Relaxed crystal structures

Gd3NSe3 (Pnma), relaxed in r2SCAN:
{"group": "Pnma", "cell": {"a": 12.657, "b": 4, "c": 13.221}, "sites": [["Gd", "4c", 0.0433, 0.25, 0.1512], ["Gd", "4c", 0.0642, 0.25, 0.6326], ["Gd", "4c", 0.2041, 0.25, 0.8587], ["N", "4c", 0.0375, 0.25, 0.7963], ["Se", "4c", 0.096, 0.25, 0.3958], ["Se", "4c", 0.2768, 0.25, 0.1878], ["Se", "4c", 0.3708, 0.25, 0.4944]]}

Gd2SCl4 (C2/c), relaxed in r2SCAN:
{"group": "C2/c", "cell": {"a": 15.255, "b": 6.374, "c": 6.949, "beta": 98.03}, "sites": [["Gd", "8f", 0.1076, 0.2055, 0.0777], ["S", "4e", 0, 0.9358, 0.25], ["Cl", "8f", 0.0899, 0.3992, 0.4222], ["Cl", "8f", 0.2191, 0.0809, 0.8192]]}
